Relaxed crystal structures

CuFe6Cr2Te6 (P-1), relaxed in r2SCAN:
{"group": "P-1", "cell": {"a": 4.127, "b": 9.015, "c": 9.16, "alpha": 104.26, "beta": 102.89, "gamma": 103.02}, "sites": [["Cu", "1a", 0, 0, 0], ["Fe", "2i", 0.1228, 0.3153, 0.918], ["Fe", "2i", 0.2471, 0.587, 0.9144], ["Fe", "2i", 0.3814, 0.5804, 0.1804], ["Cr", "1f", 0.5, 0, 0.5], ["Cr", "1h", 0.5, 0.5, 0.5], ["Te", "2i", 0.0549, 0.6809, 0.4088], ["Te", "2i", 0.2524, 0.282, 0.2111], ["Te", "2i", 0.4763, 0.0974, 0.814]]}
